Relaxed surfaces of CaAl2S2Se2 (Ama2)

Miller indices refer to the conventional cell with roughly a = 10.5 Å, b = 10.3 Å, c = 6.1 Å. A slab's termination, or an adsorbate's site, needn't be the most stable one. Unless it was free, the lattice is the bulk crystal's, which may come from another functional.

A (100) slab (16 Al, 8 Ca, 16 S and 16 Se atoms), relaxed in r2SCAN:
56
Lattice="6.208 0 0 0 10.2307 0 0 0 35.8757" pbc="T T F"
Se 4.852 2.374 8.181
Se 1.63 7.676 8.168
Ca 0.093 10.072 8.301
S 4.534 6.063 10.048
Al 0.496 6.503 10.016
Al 3.181 7.844 10.033
Al 3.675 1.457 10.067
Al 0.103 2.905 10.069
S 1.561 4.528 10.103
S 1.481 1.057 10.241
S 4.561 9.594 10.3
Se 1.591 7.673 11.819
Se 4.738 2.599 11.856
Ca 3.11 5.132 12.627
Ca 0.043 0.007 12.826
Se 1.628 2.556 13.542
Se 4.724 7.664 13.538
S 4.642 0.587 15.332
Al 3.219 2.295 15.334
Al 0.497 3.694 15.33
S 4.518 4.159 15.317
S 1.55 5.707 15.318
Al 0.103 7.388 15.332
Al 3.597 8.795 15.325
S 1.407 9.262 15.333
Se 1.623 2.561 17.128
Se 4.722 7.675 17.129
Ca 3.141 5.117 17.922
Ca 0.037 10.229 17.954
Se 4.727 2.554 18.748
Se 1.618 7.671 18.747
Al 3.602 1.421 20.546
Al 0.115 2.82 20.541
S 1.538 4.528 20.544
S 4.511 6.084 20.543
Al 3.207 7.958 20.543
S 1.414 0.956 20.558
Al 0.493 6.551 20.55
S 4.654 9.639 20.558
Se 4.732 2.559 22.334
Se 1.62 7.681 22.338
Ca 3.147 5.108 23.049
Ca 0.005 10.214 23.249
Se 1.634 2.516 24.02
Se 4.695 7.673 24.057
S 4.585 4.058 25.634
S 1.457 5.752 25.576
S 4.665 0.587 25.773
Al 3.207 2.211 25.807
Al 0.571 3.659 25.808
Al 0.077 7.502 25.843
S 1.43 9.283 25.828
Al 3.6 8.843 25.86
Ca 3.197 5.274 27.574
Se 1.748 2.742 27.695
Se 4.734 7.67 27.708

A (100) slab (8 Al, 4 Ca, 8 S and 8 Se atoms), relaxed in r2SCAN with the first 16 atoms held:
28
Lattice="5.9834 0 0 -2.7629 5.3073 0 0 0 35.0618" pbc="T T F"
Se 3.028 0.068 11.91
Ca 0.02 0.034 12.724
Se -1.338 2.718 13.538
S 1.555 0.714 15.331
Al 3.092 2.34 15.331
Al -0.279 3.943 15.331
S 1.915 4.285 15.331
Se -1.338 2.718 17.124
Ca 0.02 0.034 17.938
Se 3.028 0.068 18.752
Al 3.626 1.573 20.545
S -0.085 1.709 20.545
S 2.917 3.677 20.545
Al 0.648 3.823 20.545
Se 3.028 0.068 22.338
Ca 0.02 0.034 23.152
Ca 0.302 0.003 8.074
Se 3.229 0.117 8.167
Al 3.646 1.549 10.142
Al 0.644 3.872 10.093
S -0.071 1.735 10.168
S 2.917 3.654 10.176
Se -1.338 2.698 23.915
S 1.548 0.715 25.624
S 1.883 4.272 25.58
Al 3.053 2.35 25.711
Al -0.306 3.96 25.735
Se -1.319 2.639 27.47

A (100) slab (8 Al, 4 Ca, 8 S and 8 Se atoms), relaxed in r2SCAN with the first 16 atoms held:
28
Lattice="5.9834 0 0 -2.7629 5.3073 0 0 0 35.0618" pbc="T T F"
Se 3.028 0.068 11.91
Ca 0.02 0.034 12.724
Se -1.338 2.718 13.538
S 1.555 0.714 15.331
Al 3.092 2.34 15.331
Al -0.279 3.943 15.331
S 1.915 4.285 15.331
Se -1.338 2.718 17.124
Ca 0.02 0.034 17.938
Se 3.028 0.068 18.752
Al 3.626 1.573 20.545
S -0.085 1.709 20.545
S 2.917 3.677 20.545
Al 0.648 3.823 20.545
Se 3.028 0.068 22.338
Ca 0.02 0.034 23.152
Ca 0.224 0.016 8.002
Se 3.174 0.098 8.197
Al 3.641 1.553 10.139
Al 0.653 3.864 10.104
S -0.073 1.736 10.162
S 2.923 3.659 10.173
Se -1.335 2.7 23.913
S 1.553 0.714 25.626
S 1.889 4.269 25.576
Al 3.059 2.349 25.714
Al -0.299 3.958 25.734
Se -1.301 2.625 27.464

A (110) slab (12 Al, 6 Ca, 12 S and 12 Se atoms), relaxed in r2SCAN with the first 14 atoms held:
42
Lattice="6.208 0 0 0 14.6084 0 0 0 25.1378" pbc="T T F"
S 1.553 1.59 11.161
Se 4.733 6.23 11.316
Se 4.733 13.541 11.31
S 1.417 8.633 11.428
Al 3.604 8.303 11.764
Al 0.122 0.401 12.374
Ca 3.143 3.861 12.569
Ca 0.039 11.166 12.569
Al 0.122 7.322 12.764
Al 3.604 14.028 13.374
S 1.417 13.698 13.71
Se 4.733 1.492 13.821
Se 4.733 8.79 13.828
S 1.553 6.133 13.976
S 4.528 5.545 7.456
Se 1.858 2.363 7.554
Se 1.225 9.589 7.582
S 4.314 12.191 7.751
Al 3.403 4.055 8.515
Al 5.97 11.063 8.732
Al 2.853 10.85 8.814
Ca 6.19 7.047 8.87
Ca 3.142 0.276 9.177
Al 0.635 2.933 9.517
S 4.649 2.648 9.884
Se 1.378 12.284 10.039
Se 1.711 4.98 10.093
S 4.451 9.757 10.094
Se 1.711 2.743 15.045
S 4.451 12.574 15.044
Se 1.378 10.047 15.098
S 4.649 5.074 15.254
Al 0.635 4.79 15.621
Ca 3.142 7.447 15.961
Ca 6.19 0.676 16.268
Al 2.853 11.481 16.324
Al 5.97 11.268 16.406
Al 3.403 3.668 16.623
S 4.314 10.14 17.387
Se 1.858 5.359 17.584
Se 1.225 12.742 17.555
S 4.528 2.177 17.682

A (211) slab (12 Al, 6 Ca, 12 S and 12 Se atoms), relaxed in r2SCAN with the first 14 atoms held:
42
Lattice="5.9834 0 0 -0.4576 14.8799 0 0 0 25.1421" pbc="T T F"
S 1.555 12.28 11.229
Se 4.646 9.594 11.355
Al 0.863 4.227 11.832
S 3.136 4.13 11.927
Se 0.265 6.556 12.056
Al 3.092 11.12 12.369
Ca 3.241 7.152 12.612
Ca 0.02 14.592 12.612
Se 3.486 0.257 13.218
S 0.154 2.726 13.306
Al 3.868 2.622 13.408
Al -0.279 9.976 13.492
S 1.915 9.732 13.732
Se 4.646 12.107 13.913
Se 1.263 13.435 7.614
S 4.704 1.314 7.73
Se 3.169 10.368 8.123
S 0.061 8.026 8.283
Al 0.14 0.03 8.699
Al 3.914 8.351 8.757
Ca 0.134 11.08 8.909
Ca 3.437 3.134 9.144
Se 0.397 4.101 9.457
Al 2.448 13.792 9.648
Al 0.783 6.465 9.674
S 3.054 6.529 9.673
S 4.6 13.484 10.166
Se 1.787 0.962 10.31
Se 2.172 5.921 15.082
S 5.064 8.441 15.183
Al 3.985 0.409 15.559
S 0.271 0.452 15.825
Se 3.488 2.764 15.852
Ca 0.492 3.501 15.95
Ca 3.153 10.985 16.302
Al 0.738 7.35 16.356
Al 3.71 7.052 16.5
Al 0.633 13.525 16.783
S 2.805 13.784 17.041
Se 0.031 11.443 17.331
S 5.371 5.868 17.389
Se 2.299 8.462 17.758
